Relaxed point defects in CuMo2SbO8 (C2/c)

Each is one defect in a periodic cell, named by the atoms that it adds and removes. Nearby atoms may have rearranged, and its site needn't be the most stable one. Unless it was free, the lattice is the bulk crystal's, which may come from another functional.

One O vacancy (Cu8Mo16O63Sb8), relaxed in r2SCAN:
95
Lattice="-2.1 0 10.9223 10.9063 2.4534 0.0594 -20.7625 4.9069 -5.5799" pbc="T T T"
Cu -15.311 6.082 -5.505
Sb -10.195 5.794 -4.239
O -16.395 5.228 -3.99
O -11.441 4.439 -3.429
O -6.835 5.086 -3.026
Cu -5.021 5.973 -2.875
O -18.73 5.066 -2.663
O -1.795 4.721 -2.64
O -14.045 4.636 -2.542
O -9.444 5.241 -2.114
O -4.336 4.53 -1.579
Mo -13.701 6.1 -1.577
Mo -2.744 3.72 -1.495
Sb -10.772 3.884 -1.388
O -6.057 2.025 -1.267
Mo -7.946 6.122 -1.336
Mo 3.247 3.7 -1.231
O -12.017 5.288 -0.69
O -1.038 2.881 -0.624
O -7.155 4.889 -0.327
O -8.577 2.349 -0.203
O 3.551 2.289 -0.174
Cu -5.472 3.669 -0.073
O -19.672 4.746 -0.138
O -2.324 5.074 0.092
O -3.599 2.628 0.249
O 8.578 2.584 0.173
O -14.564 5.075 0.211
O -9.908 4.463 0.568
O 0.977 1.944 0.716
Mo -3.278 1.175 1.228
O 6.036 2.835 1.245
Mo -14.175 3.619 1.18
O -4.835 5.255 1.22
Sb -11.184 5.831 1.332
Sb -0.279 3.337 1.424
O -17.527 5.233 1.383
Mo 2.808 1.188 1.509
O -6.612 2.864 1.467
Mo -8.213 3.628 1.455
O -12.474 4.449 2.036
O -1.59 1.974 2.109
O -7.886 5.1 2.411
O 3.012 2.704 2.511
O -9.134 2.636 2.591
O -20.076 5.044 2.586
Cu 4.891 3.67 2.74
Cu -6.004 6.088 2.701
O -2.824 4.695 2.822
O 7.993 2.209 2.889
O -15.023 4.68 2.942
O -4.119 2.212 2.99
O -10.438 5.316 3.326
O 0.473 2.839 3.416
Mo -3.775 3.684 3.946
O -5.363 4.479 3.9
Mo -14.715 6.157 3.898
O 5.456 1.958 4.021
Sb -11.692 3.907 4.032
Sb -0.814 1.486 4.162
O -7.109 2.028 4.246
O -18.043 4.469 4.183
Mo -8.737 6.15 4.213
Mo 2.215 3.659 4.254
O -2.089 2.883 4.845
O -12.993 5.302 4.762
O -8.411 4.654 5.148
O 2.532 2.222 5.25
O -9.654 2.251 5.296
O -20.55 4.671 5.338
Cu -6.523 3.63 5.397
O -3.346 5.077 5.531
O 7.487 2.602 5.604
Cu 4.421 1.338 5.684
O -4.61 2.656 5.721
O -15.549 5.078 5.666
O -10.972 4.43 6.039
O -0.057 2.022 6.143
Mo -15.223 3.592 6.604
O -5.878 5.21 6.573
Mo -4.278 1.199 6.693
O 5 2.923 6.776
Sb -1.332 3.387 6.876
Mo -9.249 3.613 6.903
Mo 1.614 1.097 6.972
O -7.656 2.839 6.961
O -2.611 1.985 7.564
O -10.194 2.585 8.017
O 1.939 2.575 7.961
Cu 3.841 3.665 8.237
O 7 2.249 8.357
O -5.147 2.254 8.476
O -0.587 2.871 8.887
O 4.454 2.024 9.444
Sb -1.85 1.495 9.632
